Relaxed crystal structures

Ag3Sn6As (P-3m1), relaxed in r2SCAN:
{"group": "P-3m1", "cell": {"a": 4.531, "c": 14.224}, "sites": [["Ag", "1a", 0, 0, 0], ["Ag", "2d", "1/3", "2/3", 0.058], ["Sn", "2d", "1/3", "2/3", 0.2644], ["Sn", "2d", "1/3", "2/3", 0.5994], ["Sn", "2d", "1/3", "2/3", 0.8451], ["As", "1b", 0, 0, 0.5]]}

Ag3Sn6As (R3m), relaxed in r2SCAN:
{"group": "R3m", "cell": {"a": 9.263, "c": 11.409}, "sites": [["Ag", "3a", 0, 0, 0.005], ["As", "3a", 0, 0, 0.2254], ["Ag", "3a", 0, 0, 0.4943], ["Ag", "3a", 0, 0, 0.7609], ["Sn", "9b", 0.4947, 0.5053, -0.0257], ["Sn", "9b", 0.5112, 0.4888, 0.2318]]}

Ag3Sn6As (P3), relaxed in r2SCAN:
{"group": "P3", "cell": {"a": 7.953, "c": 40.516}, "sites": [["Sn", "1a", 0, 0, 0], ["Ag", "3d", 0.4279, 0.1497, -0.0002], ["Ag", "3d", 0.5624, 0.8601, -0.0033], ["Sn", "1b", "1/3", "2/3", 0.0593], ["Ag", "3d", 0.7549, 0.8134, 0.057], ["Ag", "3d", 0.8991, 0.5193, 0.0568], ["Sn", "1a", 0, 0, 0.1152], ["Ag", "3d", 0.4375, 0.1478, 0.1152], ["Ag", "3d", 0.5742, 0.8635, 0.1166], ["Sn", "1b", "1/3", "2/3", 0.1731], ["Ag", "3d", 0.7655, 0.8076, 0.1729], ["Ag", "3d", 0.8984, 0.5181, 0.1756], ["Sn", "3d", 0.3401, 0.012, 0.236], ["Sn", "3d", 0.6622, -0.0088, 0.2622], ["Sn", "3d", 0.6649, -0.0022, 0.3326], ["Sn", "1a", 0, 0, 0.3568], ["Sn", "1b", "1/3", "2/3", 0.3575], ["Sn", "1c", "2/3", "1/3", 0.3562], ["Sn", "1a", 0, 0, 0.4271], ["Sn", "1b", "1/3", "2/3", 0.4274], ["Sn", "1c", "2/3", "1/3", 0.4264], ["Sn", "3d", 0.3346, 0.0009, 0.4512], ["Sn", "3d", 0.3363, 0.0003, 0.5213], ["Sn", "3d", 0.671, -0.0001, 0.5455], ["Sn", "3d", 0.6845, 0.0003, 0.6158], ["Sn", "1a", 0, 0, 0.6502], ["Sn", "1b", "1/3", "2/3", 0.6341], ["Sn", "1c", "2/3", "1/3", 0.6345], ["Sn", "1a", 0, 0, 0.7324], ["Sn", "1b", "1/3", "2/3", 0.7034], ["Sn", "1c", "2/3", "1/3", 0.704], ["Sn", "3d", 0.3628, -0.0013, 0.7336], ["Sn", "1a", 0, 0, 0.8048], ["Sn", "3d", 0.4819, -0.0007, 0.8015], ["As", "1b", "1/3", "2/3", 0.8326], ["As", "3d", 0.8465, 0.6606, 0.8336], ["As", "1c", "2/3", "1/3", 0.9007], ["As", "3d", 0.1625, 0.3361, 0.9037], ["Sn", "1b", "1/3", "2/3", 0.9367], ["Sn", "3d", 0.8378, 0.6618, 0.9344]]}

Ag3Sn6As (P21/m), relaxed in r2SCAN:
{"group": "P2_1/m", "cell": {"a": 4.757, "b": 4.665, "c": 105.412, "beta": 89.79}, "sites": [["Ag", "2e", 0.0626, 0.25, 0.0073], ["Ag", "2e", 0.438, 0.75, 0.0073], ["Ag", "2e", 0.5629, 0.25, 0.022], ["Ag", "2e", 0.9396, 0.75, 0.0219], ["Ag", "2e", 0.0628, 0.25, 0.0366], ["Ag", "2e", 0.4414, 0.75, 0.0365], ["Ag", "2e", 0.5631, 0.25, 0.0512], ["Ag", "2e", 0.9436, 0.75, 0.0513], ["Ag", "2e", 0.0619, 0.25, 0.0658], ["Ag", "2e", 0.4465, 0.75, 0.0657], ["Ag", "2e", 0.5598, 0.25, 0.0799], ["Ag", "2e", 0.9537, 0.75, 0.0812], ["Sn", "2e", 0.0527, 0.25, 0.0957], ["Sn", "2e", 0.551, 0.25, 0.1115], ["Sn", "2e", 0.5323, 0.75, 0.1271], ["As", "2e", 0.0306, 0.75, 0.1401], ["Sn", "2e", 0.0264, 0.25, 0.1537], ["Sn", "2e", 0.5251, 0.25, 0.1689], ["Sn", "2e", 0.5238, 0.75, 0.1844], ["Sn", "2e", 0.0225, 0.75, 0.1997], ["Sn", "2e", 0.021, 0.25, 0.2152], ["Sn", "2e", 0.5198, 0.25, 0.2303], ["As", "2e", 0.5193, 0.75, 0.2437], ["Sn", "2e", 0.0183, 0.75, 0.2562], ["Sn", "2e", 0.0168, 0.25, 0.2718], ["Sn", "2e", 0.5156, 0.25, 0.2869], ["Sn", "2e", 0.5143, 0.75, 0.3025], ["Sn", "2e", 0.0131, 0.75, 0.3177], ["Sn", "2e", 0.0118, 0.25, 0.3332], ["As", "2e", 0.5108, 0.25, 0.3458], ["Sn", "2e", 0.5101, 0.75, 0.3591], ["Sn", "2e", 0.0089, 0.75, 0.3742], ["Sn", "2e", 0.0077, 0.25, 0.3897], ["Sn", "2e", 0.5065, 0.25, 0.405], ["Sn", "2e", 0.5052, 0.75, 0.4205], ["Sn", "2e", 0.0041, 0.75, 0.4356], ["As", "2e", 0.0039, 0.25, 0.449], ["Sn", "2e", 0.5029, 0.25, 0.4615], ["Sn", "2e", 0.5018, 0.75, 0.477], ["Sn", "2e", 0.0006, 0.75, 0.4922]]}

Ag3Sn6As (P21/m), relaxed in r2SCAN:
{"group": "P2_1/m", "cell": {"a": 4.644, "b": 4.625, "c": 108.658, "beta": 88.52}, "sites": [["Ag", "2e", 0.2975, 0.25, 0], ["Ag", "2e", 0.7896, 0.25, 0.0147], ["Ag", "2e", 0.194, 0.75, 0.0148], ["Ag", "2e", 0.2817, 0.25, 0.0295], ["Ag", "2e", 0.6856, 0.75, 0.0293], ["Ag", "2e", 0.7757, 0.25, 0.0441], ["Ag", "2e", 0.1761, 0.75, 0.0443], ["Ag", "2e", 0.2708, 0.25, 0.059], ["Ag", "2e", 0.6657, 0.75, 0.0586], ["Ag", "2e", 0.7684, 0.25, 0.0741], ["Ag", "2e", 0.1506, 0.75, 0.0734], ["Sn", "2e", 0.2731, 0.25, 0.0885], ["Sn", "2e", 0.2331, 0.75, 0.1042], ["Sn", "2e", 0.7248, 0.75, 0.1194], ["Sn", "2e", 0.7219, 0.25, 0.1346], ["Sn", "2e", 0.2128, 0.25, 0.1498], ["Sn", "2e", 0.2033, 0.75, 0.165], ["Sn", "2e", 0.6941, 0.75, 0.1801], ["Sn", "2e", 0.6853, 0.25, 0.1953], ["Sn", "2e", 0.1761, 0.25, 0.2104], ["Sn", "2e", 0.167, 0.75, 0.2256], ["Sn", "2e", 0.6579, 0.75, 0.2407], ["Sn", "2e", 0.6487, 0.25, 0.2559], ["As", "2e", 0.1407, 0.25, 0.269], ["Sn", "2e", 0.1323, 0.75, 0.283], ["As", "2e", 0.6247, 0.75, 0.2955], ["Ag", "2e", 0.6184, 0.25, 0.306], ["As", "2e", 0.1121, 0.25, 0.3164], ["Sn", "2e", 0.1043, 0.75, 0.329], ["As", "2e", 0.5959, 0.75, 0.3429], ["Sn", "2e", 0.588, 0.25, 0.3561], ["Sn", "2e", 0.0789, 0.25, 0.3712], ["Sn", "2e", 0.0695, 0.75, 0.3864], ["Sn", "2e", 0.5603, 0.75, 0.4015], ["Sn", "2e", 0.5511, 0.25, 0.4167], ["Sn", "2e", 0.0419, 0.25, 0.4318], ["Sn", "2e", 0.0325, 0.75, 0.447], ["Sn", "2e", 0.5233, 0.75, 0.4621], ["Sn", "2e", 0.5139, 0.25, 0.4773], ["Sn", "2e", 0.0047, 0.25, 0.4924]]}

Ag3Sn6As (P21/m), relaxed in r2SCAN:
{"group": "P2_1/m", "cell": {"a": 6.714, "b": 4.459, "c": 75.817, "beta": 90.14}, "sites": [["Ag", "2e", 0.7294, 0.25, 0.0201], ["Ag", "2e", 0.4315, 0.75, 0.0279], ["Ag", "2e", 0.3514, 0.25, 0.0036], ["Ag", "2e", 1.0395, 0.75, 0.0117], ["Sn", "2e", 0.1217, 0.25, 0.0358], ["Ag", "2e", 0.206, 0.75, 0.0601], ["Ag", "2e", 0.8946, 0.25, 0.0679], ["Ag", "2e", 0.8075, 0.75, 0.0442], ["Ag", "2e", 0.5116, 0.25, 0.0527], ["Ag", "2e", -0.0182, 0.75, 0.091], ["Ag", "2e", 0.6703, 0.25, 0.0988], ["Ag", "2e", 0.5861, 0.75, 0.0766], ["Ag", "2e", 0.279, 0.25, 0.0838], ["Sn", "2e", 0.263, 0.25, 0.12], ["Sn", "2e", 0.7711, 0.75, 0.1228], ["As", "2e", 0.6097, 0.25, 0.1375], ["As", "2e", 0.1282, 0.75, 0.137], ["As", "2e", 0.0926, 0.25, 0.1742], ["As", "2e", 0.5893, 0.75, 0.1726], ["Sn", "2e", 0.7379, 0.25, 0.1884], ["Sn", "2e", 0.2447, 0.75, 0.1892], ["Sn", "2e", 0.3656, 0.75, 0.2253], ["Sn", "2e", 0.621, 0.25, 0.2248], ["Sn", "2e", 0.1189, 0.75, 0.2553], ["Sn", "2e", 0.8664, 0.25, 0.2551], ["Sn", "2e", 0.3658, 0.75, 0.2857], ["Sn", "2e", 0.6215, 0.25, 0.2856], ["Sn", "2e", 0.1228, 0.75, 0.3163], ["Sn", "2e", 0.8665, 0.25, 0.3162], ["Sn", "2e", 0.3675, 0.75, 0.3469], ["Sn", "2e", 0.6237, 0.25, 0.3468], ["Sn", "2e", 0.1246, 0.75, 0.3775], ["Sn", "2e", 0.8683, 0.25, 0.3775], ["Sn", "2e", 0.3692, 0.75, 0.4081], ["Sn", "2e", 0.6255, 0.25, 0.4081], ["Sn", "2e", 0.1264, 0.75, 0.4387], ["Sn", "2e", 0.87, 0.25, 0.4387], ["Sn", "2e", 0.3709, 0.75, 0.4694], ["Sn", "2e", 0.6273, 0.25, 0.4694], ["Sn", "2e", 0.8718, 0.25, 0.5]]}

Ag3Sn6As (P4/nmm), no spin, relaxed in r2SCAN:
{"group": "P4/nmm", "origin": 2, "cell": {"a": 4.068, "c": 122.836}, "sites": [["Ag", "2a", 0.75, 0.25, 0], ["Ag", "2c", 0.25, 0.25, 0.017], ["Ag", "2c", 0.75, 0.75, 0.0168], ["Ag", "4f", 0.75, 0.25, 0.0338], ["Ag", "2c", 0.25, 0.25, 0.0517], ["Sn", "2c", 0.75, 0.75, 0.0521], ["Ag", "4f", 0.75, 0.25, 0.07], ["Ag", "2c", 0.25, 0.25, 0.0871], ["Ag", "2c", 0.75, 0.75, 0.087], ["Ag", "4f", 0.75, 0.25, 0.104], ["As", "2c", 0.25, 0.25, 0.1215], ["Sn", "2c", 0.75, 0.75, 0.1263], ["Sn", "2c", 0.25, 0.25, 0.1506], ["As", "2c", 0.75, 0.75, 0.1485], ["As", "2c", 0.25, 0.25, 0.1726], ["Sn", "2c", 0.75, 0.75, 0.1751], ["Sn", "2c", 0.25, 0.25, 0.2003], ["As", "2c", 0.75, 0.75, 0.1971], ["Sn", "2c", 0.25, 0.25, 0.2242], ["Sn", "2c", 0.75, 0.75, 0.231], ["Sn", "2c", 0.75, 0.75, 0.2544], ["Sn", "2c", 0.25, 0.25, 0.2612], ["Sn", "2c", 0.25, 0.25, 0.2845], ["Sn", "2c", 0.75, 0.75, 0.2914], ["Sn", "2c", 0.75, 0.75, 0.3147], ["Sn", "2c", 0.25, 0.25, 0.3217], ["Sn", "2c", 0.25, 0.25, 0.345], ["Sn", "2c", 0.75, 0.75, 0.352], ["Sn", "2c", 0.75, 0.75, 0.3753], ["Sn", "2c", 0.25, 0.25, 0.3823], ["Sn", "2c", 0.25, 0.25, 0.4056], ["Sn", "2c", 0.75, 0.75, 0.4126], ["Sn", "2c", 0.75, 0.75, 0.4359], ["Sn", "2c", 0.25, 0.25, 0.4429], ["Sn", "2c", 0.25, 0.25, 0.4662], ["Sn", "2c", 0.75, 0.75, 0.4732], ["Sn", "2c", 0.75, 0.75, 0.4965]]}

Ag3Sn6As (P21/m), no spin, relaxed in r2SCAN:
{"group": "P2_1/m", "cell": {"a": 6.686, "b": 4.473, "c": 76.032, "beta": 89.58}, "sites": [["Ag", "2e", 0.7287, 0.25, 0.0199], ["Ag", "2e", 0.4152, 0.75, 0.0275], ["Ag", "2e", 0.3511, 0.25, 0.0033], ["Ag", "2e", 1.035, 0.75, 0.0115], ["Ag", "2e", 0.1187, 0.25, 0.034], ["Ag", "2e", 0.1812, 0.75, 0.0586], ["Ag", "2e", 0.8989, 0.25, 0.065], ["Ag", "2e", 0.7994, 0.75, 0.0429], ["Ag", "2e", 0.4924, 0.25, 0.0512], ["Ag", "2e", -0.043, 0.75, 0.0898], ["Sn", "2e", 0.675, 0.25, 0.0969], ["Ag", "2e", 0.5559, 0.75, 0.0739], ["Ag", "2e", 0.2637, 0.25, 0.084], ["Sn", "2e", 0.271, 0.25, 0.1212], ["Sn", "2e", 0.7933, 0.75, 0.1257], ["As", "2e", 0.6187, 0.25, 0.1393], ["As", "2e", 0.152, 0.75, 0.1392], ["As", "2e", 0.1285, 0.25, 0.1748], ["As", "2e", 0.6226, 0.75, 0.1733], ["Sn", "2e", 0.7704, 0.25, 0.1888], ["Sn", "2e", 0.2748, 0.75, 0.1899], ["Sn", "2e", 0.3965, 0.75, 0.2258], ["Sn", "2e", 0.6519, 0.25, 0.2252], ["Sn", "2e", 0.1463, 0.75, 0.2557], ["Sn", "2e", 0.8941, 0.25, 0.2555], ["Sn", "2e", 0.3903, 0.75, 0.2861], ["Sn", "2e", 0.6456, 0.25, 0.286], ["Sn", "2e", 0.1435, 0.75, 0.3166], ["Sn", "2e", 0.8875, 0.25, 0.3165], ["Sn", "2e", 0.3851, 0.75, 0.3472], ["Sn", "2e", 0.6411, 0.25, 0.3471], ["Sn", "2e", 0.1384, 0.75, 0.3777], ["Sn", "2e", 0.8824, 0.25, 0.3777], ["Sn", "2e", 0.3799, 0.75, 0.4083], ["Sn", "2e", 0.6359, 0.25, 0.4083], ["Sn", "2e", 0.1333, 0.75, 0.4389], ["Sn", "2e", 0.8772, 0.25, 0.4388], ["Sn", "2e", 0.3746, 0.75, 0.4694], ["Sn", "2e", 0.6307, 0.25, 0.4694], ["Sn", "2e", 0.872, 0.25, 0.5]]}

Ag3Sn6As (P2/m), relaxed in r2SCAN:
{"group": "P2/m", "cell": {"a": 6.658, "b": 4.555, "c": 74.095, "beta": 88.03}, "sites": [["Ag", "1b", 0, 0.5, 0], ["Ag", "1e", 0.5, 0.5, 0], ["Ag", "2m", 0.2532, 0, 0.0004], ["Sn", "2m", -0.0138, 0, 0.0353], ["Ag", "2m", 0.4902, 0, 0.0332], ["Ag", "2n", 0.2379, 0.5, 0.03], ["Ag", "2n", 0.74, 0.5, 0.03], ["Ag", "2m", 0.2379, 0, 0.0704], ["Ag", "2m", 0.7129, 0, 0.0689], ["Ag", "2n", -0.0187, 0.5, 0.0633], ["Sn", "2n", 0.4722, 0.5, 0.0613], ["Ag", "2m", -0.0484, 0, 0.099], ["Ag", "2m", 0.4725, 0, 0.1045], ["Ag", "2n", 0.2147, 0.5, 0.0958], ["Ag", "2n", 0.7003, 0.5, 0.0936], ["Sn", "2m", 0.1451, 0, 0.1318], ["Sn", "2n", 0.6558, 0.5, 0.1305], ["As", "2m", 0.4998, 0, 0.1465], ["As", "2n", 0.9995, 0.5, 0.1478], ["As", "2m", 0.9755, 0, 0.1832], ["As", "2n", 0.4715, 0.5, 0.1811], ["Sn", "2m", 0.6089, 0, 0.1969], ["Sn", "2n", 0.1161, 0.5, 0.198], ["Sn", "2m", 0.4779, 0, 0.2343], ["Sn", "2n", 0.2262, 0.5, 0.2349], ["Sn", "2m", 0.7145, 0, 0.2653], ["Sn", "2n", 0.9631, 0.5, 0.2655], ["Sn", "2m", 0.4531, 0, 0.2965], ["Sn", "2n", 0.201, 0.5, 0.2966], ["Sn", "2m", 0.6889, 0, 0.3278], ["Sn", "2n", 0.9417, 0.5, 0.3279], ["Sn", "2m", 0.4299, 0, 0.3591], ["Sn", "2n", 0.1771, 0.5, 0.3592], ["Sn", "2m", 0.6652, 0, 0.3904], ["Sn", "2n", 0.918, 0.5, 0.3904], ["Sn", "2m", 0.4061, 0, 0.4217], ["Sn", "2n", 0.1533, 0.5, 0.4217], ["Sn", "2m", 0.6414, 0, 0.453], ["Sn", "2n", 0.8942, 0.5, 0.453], ["Sn", "2m", 0.3823, 0, 0.4843], ["Sn", "2n", 0.1295, 0.5, 0.4843]]}

Ag3Sn6As (P-4), relaxed in r2SCAN:
{"group": "P-4", "cell": {"a": 6.391, "c": 55.924}, "sites": [["Sn", "2g", 0, 0.5, 0], ["Sn", "4h", 0.2501, 0.7501, 0.0301], ["Sn", "2e", 0, 0, 0.0602], ["Sn", "2f", 0.5, 0.5, 0.0602], ["Sn", "4h", 0.2496, 0.2504, 0.0902], ["Sn", "2g", 0, 0.5, 0.1205], ["Sn", "2g", 0.5, 0, 0.1203], ["Sn", "4h", 0.2508, 0.7507, 0.1503], ["Sn", "2e", 0, 0, 0.1804], ["Sn", "2f", 0.5, 0.5, 0.1804], ["As", "4h", 0.2683, 0.2315, 0.2077], ["Sn", "2g", 0, 0.5, 0.2271], ["As", "4h", 0.7313, 0.2319, 0.2462], ["Sn", "2e", 0, 0, 0.2735], ["Sn", "2f", 0.5, 0.5, 0.2737], ["Sn", "4h", 0.2477, 0.2509, 0.3038], ["Sn", "2g", 0, 0.5, 0.3343], ["Sn", "2g", 0.5, 0, 0.3333], ["Sn", "4h", 0.2553, 0.7532, 0.3658], ["Sn", "2e", 0, 0, 0.3984], ["Sn", "2f", 0.5, 0.5, 0.3993], ["Ag", "2g", 0, 0.5, 0.3982], ["Ag", "2g", 0.5, 0, 0.4063], ["Ag", "2g", 0, 0.5, 0.4463], ["Ag", "4h", 0.3971, 0.6998, 0.4435], ["Ag", "4h", 0.8014, 0.8938, 0.4422], ["Ag", "2g", 0.5, 0, 0.4799], ["Ag", "4h", 0.8988, 0.1967, 0.4812], ["Ag", "4h", 0.3007, 0.3976, 0.4816]]}

Ag3Sn6As (Pm), relaxed in r2SCAN:
{"group": "Pm", "cell": {"a": 6.694, "b": 4.453, "c": 76.418, "beta": 90.37}, "sites": [["Ag", "1b", 0.823, 0.5, 0], ["Ag", "1a", 0.5343, 0, 0.0076], ["Ag", "1b", 0.2121, 0.5, 0.0161], ["Ag", "1a", 0.9274, 0, 0.0221], ["Ag", "1b", 0.6047, 0.5, 0.0311], ["Ag", "1a", 0.3075, 0, 0.0393], ["Ag", "1b", 0.9942, 0.5, 0.0467], ["Ag", "1a", 0.6973, 0, 0.0535], ["Ag", "1b", 0.3809, 0.5, 0.0622], ["Ag", "1a", 0.076, 0, 0.0701], ["Ag", "1b", 0.7687, 0.5, 0.0774], ["Ag", "1a", 0.4669, 0, 0.0849], ["Ag", "1b", 0.1542, 0.5, 0.0932], ["Ag", "1a", 0.8478, 0, 0.1011], ["Ag", "1b", 0.5436, 0.5, 0.1085], ["Ag", "1a", 0.2384, 0, 0.116], ["Ag", "1b", 0.9256, 0.5, 0.1243], ["Ag", "1a", 0.621, 0, 0.1324], ["Ag", "1b", 0.3165, 0.5, 0.1391], ["Ag", "1a", 1.0104, 0, 0.1468], ["Ag", "1b", 0.6931, 0.5, 0.156], ["Ag", "1a", 0.3926, 0, 0.1631], ["Ag", "1b", 1.0902, 0.5, 0.1695], ["Ag", "1a", 0.7933, 0, 0.1782], ["Sn", "1a", 0.4056, 0, 0.1991], ["Sn", "1b", 0.9186, 0.5, 0.2024], ["As", "1a", 0.7537, 0, 0.2167], ["As", "1b", 0.2779, 0.5, 0.2164], ["As", "1a", 0.2637, 0, 0.2525], ["As", "1b", 0.7609, 0.5, 0.2528], ["Sn", "1a", 0.9137, 0, 0.2677], ["Sn", "1b", 0.411, 0.5, 0.2679], ["Sn", "1a", 0.9191, 0, 0.3053], ["Sn", "1b", 0.4187, 0.5, 0.3056], ["As", "1a", 0.2695, 0, 0.3207], ["As", "1b", 0.7721, 0.5, 0.3204], ["As", "1a", 0.6634, 0, 0.3537], ["As", "1b", 0.1613, 0.5, 0.3556], ["Sn", "1a", 1.0097, 0, 0.3702], ["Sn", "1b", 0.5177, 0.5, 0.3695], ["Sn", "1a", 0.8956, 0, 0.4061], ["Sn", "1b", 0.6395, 0.5, 0.4055], ["Sn", "1a", 0.145, 0, 0.4359], ["Sn", "1b", 0.398, 0.5, 0.4357], ["Sn", "1a", 0.9017, 0, 0.4661], ["Sn", "1b", 0.6455, 0.5, 0.466], ["Sn", "1a", 0.1475, 0, 0.4965], ["Sn", "1b", 0.4043, 0.5, 0.4964], ["Sn", "1a", 0.9064, 0, 0.5269], ["Sn", "1b", 0.6496, 0.5, 0.5268], ["Sn", "1a", 0.152, 0, 0.5573], ["Sn", "1b", 0.4088, 0.5, 0.5573], ["Sn", "1a", 0.9111, 0, 0.5877], ["Sn", "1b", 0.6542, 0.5, 0.5877], ["Sn", "1a", 0.1565, 0, 0.6182], ["Sn", "1b", 0.4134, 0.5, 0.6182], ["Sn", "1a", 0.9156, 0, 0.6486], ["Sn", "1b", 0.6588, 0.5, 0.6486], ["Sn", "1a", 0.161, 0, 0.679], ["Sn", "1b", 0.4179, 0.5, 0.679], ["Sn", "1a", 0.9202, 0, 0.7095], ["Sn", "1b", 0.6633, 0.5, 0.7094], ["Sn", "1a", 0.1655, 0, 0.7399], ["Sn", "1b", 0.4224, 0.5, 0.7399], ["Sn", "1a", 0.9247, 0, 0.7704], ["Sn", "1b", 0.6678, 0.5, 0.7703], ["Sn", "1a", 0.1698, 0, 0.8009], ["Sn", "1b", 0.4269, 0.5, 0.8007], ["Sn", "1a", 0.9293, 0, 0.8314], ["Sn", "1b", 0.6723, 0.5, 0.8311], ["Sn", "1a", 0.1741, 0, 0.8619], ["Sn", "1b", 0.4312, 0.5, 0.8615], ["Sn", "1a", 0.934, 0, 0.8924], ["Sn", "1b", 0.6768, 0.5, 0.8919], ["Sn", "1a", 0.1779, 0, 0.9231], ["Sn", "1b", 0.4354, 0.5, 0.9222], ["Sn", "1a", 0.942, 0, 0.954], ["Sn", "1b", 0.6818, 0.5, 0.9526], ["Sn", "1a", 0.1359, 0, 0.9882], ["Sn", "1b", 0.4395, 0.5, 0.9834]]}

Ag12Sn19 (P21/m), no spin, relaxed in r2SCAN:
{"group": "P2_1/m", "cell": {"a": 6.615, "b": 4.53, "c": 57.977, "beta": 90.23}, "sites": [["Ag", "2e", 0.8411, 0.25, 0.0057], ["Ag", "2e", 0.541, 0.75, 0.0155], ["Ag", "2e", 0.2315, 0.25, 0.0251], ["Ag", "2e", 0.9291, 0.75, 0.0353], ["Ag", "2e", 0.6088, 0.25, 0.047], ["Ag", "2e", 0.3149, 0.75, 0.0558], ["Ag", "2e", -0.0008, 0.25, 0.0654], ["Ag", "2e", 0.7031, 0.75, 0.0762], ["Ag", "2e", 0.3782, 0.25, 0.0882], ["Ag", "2e", 0.0939, 0.75, 0.0959], ["Ag", "2e", 0.7719, 0.25, 0.1073], ["Ag", "2e", 0.4817, 0.75, 0.1169], ["Sn", "2e", 0.1684, 0.25, 0.1324], ["Sn", "2e", 0.8656, 0.75, 0.1388], ["Sn", "2e", 0.3596, 0.25, 0.1776], ["Sn", "2e", 0.6158, 0.75, 0.1791], ["Sn", "2e", 0.1177, 0.25, 0.2182], ["Sn", "2e", 0.8635, 0.75, 0.2193], ["Sn", "2e", 0.3636, 0.25, 0.2586], ["Sn", "2e", 0.6182, 0.75, 0.2593], ["Sn", "2e", 0.12, 0.25, 0.2989], ["Sn", "2e", 0.8652, 0.75, 0.2994], ["Sn", "2e", 0.3662, 0.25, 0.3392], ["Sn", "2e", 0.6209, 0.75, 0.3395], ["Sn", "2e", 0.1226, 0.25, 0.3794], ["Sn", "2e", 0.8679, 0.75, 0.3796], ["Sn", "2e", 0.3694, 0.25, 0.4196], ["Sn", "2e", 0.624, 0.75, 0.4197], ["Sn", "2e", 0.1256, 0.25, 0.4598], ["Sn", "2e", 0.8711, 0.75, 0.4599], ["Sn", "2e", 0.3727, 0.25, 0.5]]}

Ag3Sn6As (Pmc21), relaxed in r2SCAN:
{"group": "Pmc2_1", "cell": {"a": 4.073, "b": 38.576, "c": 6.123}, "sites": [["Ag", "2a", 0, 0.0003, 0], ["Ag", "2a", 0, 0.0782, 0.0091], ["Ag", "2a", 0, 0.0774, 0.4919], ["Ag", "2b", 0.5, 0.0391, 0.2498], ["Ag", "2b", 0.5, 0.116, 0.2537], ["Ag", "2b", 0.5, 0.1157, 0.7475], ["Sn", "2a", 0, 0.1569, 0.0011], ["Sn", "2a", 0, 0.1579, 0.5015], ["Sn", "2a", 0, 0.2776, 0.5047], ["Sn", "2a", 0, 0.2765, 0.0038], ["Sn", "2a", 0, 0.3935, 0.0509], ["Sn", "2a", 0, 0.4955, 0.992], ["Sn", "2b", 0.5, 0.0398, 0.7504], ["Sn", "2b", 0.5, 0.2175, 0.0047], ["Sn", "2b", 0.5, 0.2204, 0.5042], ["Sn", "2b", 0.5, 0.3336, 1.0022], ["Sn", "2b", 0.5, 0.3382, 0.5071], ["Sn", "2b", 0.5, 0.4416, 0.5437], ["As", "2a", 0, 0.3932, 0.4921], ["As", "2b", 0.5, 0.4443, 0.9863]]}
